Relaxed structures from a DFT study of the Σ41 (910)[001] symmetric tilt grain boundary in bcc Ta

They can include metastable forms and reference structures, such as a clean host or a free molecule. Learned potentials proposed many of the starting structures, and made any amorphous part.

One form of the boundary (Ta76), relaxed in r2SCAN:
76
Lattice="3.3048 0 0 -1.6524 14.9632 0 0 0 28.0058" pbc="T T T"
Ta 0.826 10.871 0.021
Ta 0.826 7.7 0.44
Ta 0.826 4.542 0.712
Ta 0.826 1.198 0.917
Ta -0.826 12.694 1.393
Ta -0.826 9.445 1.964
Ta 2.479 6.35 2.332
Ta 2.479 3.074 2.425
Ta 0.826 14.66 2.632
Ta 0.826 11.143 3.358
Ta 0.826 4.856 4.05
Ta 0.826 8.128 4.023
Ta 0.826 1.543 4.071
Ta -0.826 13.069 4.319
Ta 2.479 3.222 5.699
Ta 2.479 6.537 5.704
Ta -0.826 9.901 5.705
Ta 0.826 14.9 5.689
Ta -0.826 12.913 6.959
Ta 0.826 1.504 7.315
Ta 0.826 4.825 7.353
Ta 0.826 8.099 7.388
Ta 0.826 11.068 8.075
Ta 0.826 14.555 8.695
Ta 2.479 3.016 8.965
Ta 2.479 6.301 9.078
Ta -0.826 9.368 9.47
Ta -0.826 12.641 9.969
Ta 0.826 1.118 10.433
Ta 0.826 4.477 10.688
Ta 0.826 7.632 10.991
Ta 0.826 10.819 11.377
Ta 0.826 14.154 11.787
Ta 2.479 2.632 12.189
Ta 2.479 5.869 12.543
Ta -0.826 9.028 12.877
Ta -0.826 12.265 13.191
Ta 0.826 0.746 13.57
Ta 0.826 4.092 14.024
Ta 0.826 7.263 14.443
Ta 0.826 10.421 14.714
Ta 0.826 13.765 14.92
Ta 2.479 2.269 15.396
Ta 2.479 5.518 15.967
Ta -0.826 8.613 16.335
Ta -0.826 11.889 16.428
Ta 0.826 0.304 16.634
Ta 0.826 3.821 17.36
Ta 0.826 6.835 18.025
Ta 0.826 10.107 18.052
Ta 0.826 13.42 18.073
Ta 2.479 1.895 18.322
Ta 0.826 0.063 19.692
Ta 2.479 5.063 19.708
Ta -0.826 8.426 19.707
Ta -0.826 11.741 19.701
Ta 2.479 2.051 20.962
Ta 0.826 13.459 21.318
Ta 0.826 6.864 21.391
Ta 0.826 10.138 21.356
Ta 0.826 3.896 22.078
Ta 0.826 0.408 22.698
Ta -0.826 11.947 22.968
Ta -0.826 8.662 23.081
Ta 2.479 5.595 23.473
Ta 2.479 2.322 23.972
Ta 0.826 13.846 24.436
Ta 0.826 10.487 24.691
Ta 0.826 7.331 24.994
Ta 0.826 4.144 25.38
Ta 0.826 0.809 25.79
Ta -0.826 12.332 26.192
Ta -0.826 9.095 26.546
Ta 2.479 5.935 26.88
Ta 2.479 2.698 27.194
Ta 0.826 14.218 27.573

One form of the boundary (Ta72), relaxed in r2SCAN:
72
Lattice="3.3048 0 0 -1.6524 14.9632 0 0 0 26.5408" pbc="T T T"
Ta 0.826 10.952 0.077
Ta 0.826 7.742 0.353
Ta 0.826 4.423 0.541
Ta 0.826 1.04 1.001
Ta -0.826 12.723 1.548
Ta -0.826 9.607 1.96
Ta 2.479 6.31 2.056
Ta 2.479 2.937 2.274
Ta 0.826 14.412 2.932
Ta 0.826 11.417 3.624
Ta 0.826 4.806 3.694
Ta 0.826 8.126 3.674
Ta 0.826 1.314 3.993
Ta 2.479 3.221 5.315
Ta 2.479 6.506 5.315
Ta -0.826 9.84 5.315
Ta -0.826 13.211 5.315
Ta 0.826 1.314 6.637
Ta 0.826 4.806 6.937
Ta 0.826 8.126 6.956
Ta 0.826 11.417 7.007
Ta 0.826 14.412 7.699
Ta 2.479 2.937 8.357
Ta 2.479 6.31 8.575
Ta -0.826 9.607 8.671
Ta -0.826 12.723 9.083
Ta 0.826 1.04 9.63
Ta 0.826 4.423 10.09
Ta 0.826 7.742 10.278
Ta 0.826 10.952 10.554
Ta 0.826 14.212 11.002
Ta 2.479 2.543 11.497
Ta 2.479 5.857 11.844
Ta -0.826 9.106 12.057
Ta -0.826 12.421 12.404
Ta 0.826 0.751 12.899
Ta 0.826 4.011 13.347
Ta 0.826 7.222 13.623
Ta 0.826 10.54 13.811
Ta 0.826 13.923 14.271
Ta 2.479 2.241 14.818
Ta 2.479 5.356 15.231
Ta -0.826 8.653 15.326
Ta -0.826 12.026 15.545
Ta 0.826 0.551 16.202
Ta 0.826 3.546 16.895
Ta 0.826 6.837 16.945
Ta 0.826 10.157 16.964
Ta 0.826 13.649 17.264
Ta 2.479 1.752 18.586
Ta 2.479 5.123 18.586
Ta -0.826 8.457 18.586
Ta -0.826 11.742 18.586
Ta 0.826 13.649 19.908
Ta 0.826 6.837 20.227
Ta 0.826 10.157 20.207
Ta 0.826 3.546 20.277
Ta 0.826 0.551 20.97
Ta -0.826 12.026 21.627
Ta -0.826 8.653 21.845
Ta 2.479 5.356 21.941
Ta 2.479 2.241 22.353
Ta 0.826 13.923 22.9
Ta 0.826 10.54 23.361
Ta 0.826 7.222 23.548
Ta 0.826 4.011 23.824
Ta 0.826 0.751 24.273
Ta -0.826 12.421 24.768
Ta -0.826 9.106 25.114
Ta 2.479 5.857 25.328
Ta 2.479 2.543 25.674
Ta 0.826 14.212 26.169

One form of the boundary (Ta134), relaxed in r2SCAN:
134
Lattice="6.6096 0 0 1.6524 14.9632 0 0 0 24.6878" pbc="T T T"
Ta 2.481 12.72 0.061
Ta 5.783 12.712 0.059
Ta 2.476 9.422 0.307
Ta 5.788 9.423 0.307
Ta 2.491 5.938 0.749
Ta 5.77 5.936 0.748
Ta 2.498 2.599 1.273
Ta 5.762 2.602 1.273
Ta 4.116 14.488 1.712
Ta 7.452 14.489 1.715
Ta 4.131 11.269 1.828
Ta 7.438 11.264 1.822
Ta 4.133 7.933 2.023
Ta 7.435 7.893 2.009
Ta 0.826 4.373 2.53
Ta 4.128 4.313 2.691
Ta 4.132 1.232 3.331
Ta 0.826 1.345 3.393
Ta 2.46 9.747 3.498
Ta 5.803 9.755 3.498
Ta 2.477 13.028 3.459
Ta 5.788 13.019 3.463
Ta 2.573 6.369 3.715
Ta 5.692 6.362 3.715
Ta 2.698 2.899 5.139
Ta 5.565 2.912 5.139
Ta 0.833 4.788 5.139
Ta 7.435 8.107 5.139
Ta 4.134 8.258 5.139
Ta 4.128 11.446 5.139
Ta 7.441 11.437 5.139
Ta 4.111 14.699 5.139
Ta 7.458 14.708 5.139
Ta 2.573 6.369 6.562
Ta 5.692 6.362 6.562
Ta 2.46 9.747 6.779
Ta 5.803 9.755 6.78
Ta 2.477 13.028 6.818
Ta 5.788 13.019 6.814
Ta 4.132 1.232 6.947
Ta 0.826 1.345 6.884
Ta 4.128 4.313 7.586
Ta 0.826 4.373 7.747
Ta 4.133 7.933 8.255
Ta 7.435 7.893 8.268
Ta 4.131 11.269 8.45
Ta 7.438 11.264 8.456
Ta 4.116 14.488 8.565
Ta 7.452 14.489 8.562
Ta 2.498 2.599 9.005
Ta 5.762 2.602 9.005
Ta 2.491 5.938 9.528
Ta 5.77 5.936 9.529
Ta 2.476 9.422 9.97
Ta 5.788 9.423 9.97
Ta 2.481 12.72 10.216
Ta 5.783 12.712 10.218
Ta 0.823 0.867 10.511
Ta 4.133 0.86 10.5
Ta 0.827 4.063 10.878
Ta 4.128 4.056 10.883
Ta 0.826 7.482 11.311
Ta 4.131 7.482 11.311
Ta 4.134 10.908 11.738
Ta 7.435 10.901 11.743
Ta 4.129 14.103 12.121
Ta 7.439 14.096 12.11
Ta 5.781 2.243 12.405
Ta 2.479 2.251 12.403
Ta 2.474 5.541 12.651
Ta 5.786 5.541 12.651
Ta 2.492 9.027 13.092
Ta 5.771 9.025 13.093
Ta 2.5 12.362 13.617
Ta 5.764 12.364 13.616
Ta 0.81 0.474 14.059
Ta 4.146 0.475 14.056
Ta 0.824 3.699 14.165
Ta 4.131 3.694 14.171
Ta 4.129 7.03 14.367
Ta 0.827 7.07 14.353
Ta 7.436 10.591 14.874
Ta 4.134 10.65 15.035
Ta 7.436 13.618 15.737
Ta 4.13 13.731 15.674
Ta 2.474 1.944 15.807
Ta 5.785 1.935 15.803
Ta 2.459 5.209 15.841
Ta 5.802 5.216 15.842
Ta 2.57 8.602 16.059
Ta 5.689 8.594 16.059
Ta 0.805 0.255 17.482
Ta 4.151 0.264 17.482
Ta 0.821 3.526 17.482
Ta 4.134 3.517 17.482
Ta 4.128 6.705 17.482
Ta 0.827 6.856 17.482
Ta 7.429 10.176 17.482
Ta 2.697 12.051 17.482
Ta 5.564 12.064 17.482
Ta 2.57 8.602 18.906
Ta 5.689 8.594 18.906
Ta 2.459 5.209 19.124
Ta 5.802 5.216 19.123
Ta 2.474 1.944 19.158
Ta 5.785 1.935 19.162
Ta 7.436 13.618 19.228
Ta 4.13 13.731 19.29
Ta 4.134 10.65 19.93
Ta 7.436 10.591 20.091
Ta 4.129 7.03 20.598
Ta 0.827 7.07 20.612
Ta 0.824 3.699 20.8
Ta 4.131 3.694 20.793
Ta 0.81 0.474 20.906
Ta 4.146 0.475 20.909
Ta 2.5 12.362 21.348
Ta 5.764 12.364 21.349
Ta 2.492 9.027 21.873
Ta 5.771 9.025 21.872
Ta 2.474 5.541 22.314
Ta 5.786 5.541 22.314
Ta 5.781 2.243 22.56
Ta 2.479 2.251 22.562
Ta 4.129 14.103 22.844
Ta 7.439 14.096 22.855
Ta 4.134 10.908 23.227
Ta 7.435 10.901 23.222
Ta 0.826 7.482 23.654
Ta 4.131 7.482 23.654
Ta 0.827 4.063 24.086
Ta 4.128 4.056 24.082
Ta 0.823 0.867 24.454
Ta 4.133 0.86 24.465

One form of the boundary (Ta68), relaxed in r2SCAN:
68
Lattice="3.3048 0 0 -1.6524 14.9632 0 0 0 25.1103" pbc="T T T"
Ta 1.198 11.398 0.066
Ta 1.243 8.152 0.186
Ta 1.353 4.856 0.598
Ta 1.29 1.54 1.363
Ta -0.486 13.174 1.69
Ta -0.488 9.885 1.754
Ta -0.329 6.62 1.951
Ta -0.11 3.692 2.59
Ta 1.206 14.926 3.224
Ta 1.06 11.543 3.364
Ta 1.134 8.245 3.472
Ta 1.723 2.333 4.307
Ta 1.765 5.567 4.261
Ta -0.756 9.815 5.037
Ta -0.714 13.049 5.082
Ta 0.308 0.764 5.872
Ta 0.233 4.062 5.98
Ta 0.379 7.444 6.12
Ta 0.716 11.174 6.754
Ta 0.497 14.101 7.393
Ta 1.99 2.404 7.59
Ta 1.993 5.692 7.654
Ta 2.116 9.022 7.981
Ta -1.125 12.338 8.745
Ta 0.416 0.671 9.157
Ta 0.372 3.916 9.278
Ta 0.4 7.197 9.426
Ta 0.452 10.466 9.951
Ta 0.432 13.812 10.621
Ta 2.069 2.096 10.904
Ta 2.062 5.386 10.995
Ta 2.047 8.633 11.278
Ta -1.278 11.979 11.948
Ta 0.426 0.284 12.473
Ta 0.454 3.566 12.621
Ta 0.41 6.811 12.741
Ta 0.299 10.107 13.154
Ta 0.363 13.423 13.918
Ta 2.138 1.79 14.245
Ta 2.141 5.078 14.309
Ta 1.982 8.343 14.506
Ta 1.763 11.271 15.145
Ta 0.447 0.037 15.779
Ta 0.593 3.42 15.919
Ta 0.518 6.718 16.027
Ta -0.112 9.396 16.817
Ta -0.07 12.63 16.862
Ta 2.366 1.914 17.637
Ta 2.408 5.149 17.592
Ta 1.345 14.199 18.427
Ta 1.419 10.901 18.535
Ta 1.273 7.519 18.675
Ta 0.936 3.789 19.309
Ta 1.155 0.862 19.948
Ta -0.338 12.559 20.145
Ta -0.34 9.271 20.209
Ta -0.464 5.942 20.536
Ta 2.778 2.626 21.3
Ta 1.236 14.293 21.713
Ta 1.28 11.047 21.833
Ta 1.252 7.766 21.982
Ta 1.201 4.497 22.506
Ta 1.221 1.151 23.176
Ta -0.409 9.577 23.55
Ta -0.417 12.867 23.459
Ta -0.394 6.331 23.833
Ta 2.93 2.985 24.503
Ta 1.227 14.679 25.028

The cleaved cell (Ta76), relaxed in r2SCAN with forces of up to 0.10 eV/Å left:
76
Lattice="3.3048 0 0 -1.6524 14.9632 0 0 0 41.0058" pbc="T T F"
Ta 2.482 0.033 6.968
Ta 2.482 3.197 7.323
Ta 2.482 6.476 7.672
Ta -0.823 9.83 8.019
Ta -0.823 13.127 8.156
Ta 0.83 1.393 8.612
Ta 0.83 4.692 8.926
Ta 0.83 7.99 9.251
Ta 0.83 11.285 9.601
Ta 0.83 14.543 10.004
Ta 2.482 2.895 10.4
Ta 2.482 6.173 10.729
Ta -0.823 9.43 11.057
Ta -0.823 12.705 11.448
Ta 0.83 1.064 11.889
Ta 0.83 4.361 12.269
Ta 0.83 7.607 12.611
Ta 0.83 10.848 12.936
Ta 0.83 14.164 13.266
Ta 2.482 2.556 13.7
Ta 2.482 5.811 14.102
Ta -0.823 9.012 14.426
Ta -0.823 12.269 14.704
Ta 0.83 0.707 15.084
Ta 0.83 4.046 15.564
Ta 0.83 7.231 15.981
Ta 0.83 10.407 16.241
Ta 0.83 13.733 16.437
Ta 2.482 2.24 16.924
Ta 2.482 5.483 17.524
Ta -0.823 8.595 17.874
Ta -0.823 11.869 17.961
Ta 0.83 0.261 18.135
Ta 0.83 3.786 18.928
Ta 0.83 6.824 19.566
Ta 0.83 10.095 19.587
Ta 0.83 13.398 19.6
Ta 2.482 1.825 19.811
Ta 0.83 0.055 21.216
Ta 2.482 5.065 21.247
Ta -0.823 8.425 21.246
Ta -0.823 11.739 21.229
Ta 2.482 2.107 22.446
Ta 0.83 13.472 22.843
Ta 0.83 6.876 22.944
Ta 0.83 10.148 22.889
Ta 0.83 3.917 23.615
Ta 0.83 0.452 24.198
Ta -0.823 11.978 24.486
Ta -0.823 8.686 24.633
Ta 2.482 5.6 25.034
Ta 2.482 2.327 25.507
Ta 0.83 13.895 25.943
Ta 0.83 10.54 26.215
Ta 0.83 7.339 26.53
Ta 0.83 4.122 26.93
Ta 0.83 0.835 27.342
Ta -0.823 12.405 27.717
Ta -0.823 9.146 28.021
Ta 2.482 5.928 28.377
Ta 2.482 2.663 28.758
Ta 0.83 14.289 29.12
Ta 0.83 10.99 29.535
Ta 0.83 7.738 29.925
Ta 0.83 4.477 30.272
Ta 0.83 1.188 30.606
Ta -0.823 12.825 31.002
Ta -0.823 9.583 31.391
Ta 2.482 6.293 31.736
Ta 2.482 2.994 32.08
Ta 0.83 14.647 32.389
Ta 0.83 11.422 32.846
Ta 0.83 8.127 32.973
Ta 0.83 4.788 33.324
Ta 0.83 1.487 33.675
Ta -0.823 13.291 34.037

The cleaved cell (Ta76), relaxed in r2SCAN with forces of up to 0.11 eV/Å left:
76
Lattice="3.3048 0 0 -1.6524 14.9632 0 0 0 41.0058" pbc="T T F"
Ta -0.823 9.972 6.821
Ta -0.823 13.135 7.179
Ta 0.83 1.474 7.539
Ta 0.83 4.826 7.894
Ta 0.83 8.105 8.017
Ta 0.83 11.325 8.464
Ta 0.83 14.638 8.776
Ta 2.482 2.984 9.126
Ta 2.482 6.274 9.483
Ta -0.823 9.507 9.857
Ta -0.823 12.818 10.238
Ta 0.83 1.16 10.584
Ta 0.83 4.442 10.941
Ta 0.83 7.689 11.345
Ta 0.83 10.948 11.748
Ta 0.83 14.269 12.087
Ta 2.482 2.634 12.452
Ta 2.482 5.882 12.853
Ta -0.823 9.099 13.196
Ta -0.823 12.385 13.512
Ta 0.83 0.8 13.866
Ta 0.83 4.09 14.295
Ta 0.83 7.305 14.718
Ta 0.83 10.501 15.022
Ta 0.83 13.852 15.263
Ta 2.482 2.292 15.702
Ta 2.482 5.56 16.209
Ta -0.823 8.656 16.616
Ta -0.823 11.947 16.748
Ta 0.83 0.394 17.002
Ta 0.83 3.877 17.612
Ta 0.83 6.848 18.291
Ta 0.83 10.133 18.344
Ta 0.83 13.454 18.386
Ta 2.482 2.033 18.721
Ta 0.83 0.059 20.006
Ta 2.482 5.051 19.99
Ta -0.823 8.416 19.984
Ta -0.823 11.736 20.005
Ta 2.482 1.909 21.363
Ta 0.83 10.105 21.647
Ta 0.83 13.413 21.631
Ta 0.83 6.834 21.672
Ta 0.83 3.82 22.342
Ta 0.83 0.304 23.062
Ta -0.823 11.895 23.272
Ta -0.823 8.617 23.363
Ta 2.482 5.516 23.727
Ta 2.482 2.256 24.291
Ta 0.83 13.767 24.774
Ta 0.83 10.432 24.989
Ta 0.83 7.266 25.251
Ta 0.83 4.076 25.672
Ta 0.83 0.745 26.13
Ta -0.823 12.278 26.521
Ta -0.823 9.052 26.81
Ta 2.482 5.87 27.141
Ta 2.482 2.59 27.515
Ta 0.83 14.188 27.934
Ta 0.83 10.89 28.34
Ta 0.83 7.66 28.666
Ta 0.83 4.407 28.941
Ta 0.83 1.093 29.312
Ta -0.823 12.728 29.764
Ta -0.823 9.479 30.201
Ta 2.482 6.239 30.479
Ta 2.482 2.93 30.793
Ta 0.83 14.571 31.172
Ta 0.83 11.289 31.595
Ta 0.83 8.028 32.011
Ta 0.83 4.753 32.23
Ta 0.83 1.436 32.583
Ta -0.823 13.15 32.991
Ta 2.482 6.421 33.554
Ta 2.482 3.243 33.856
Ta 2.482 0.003 34.184
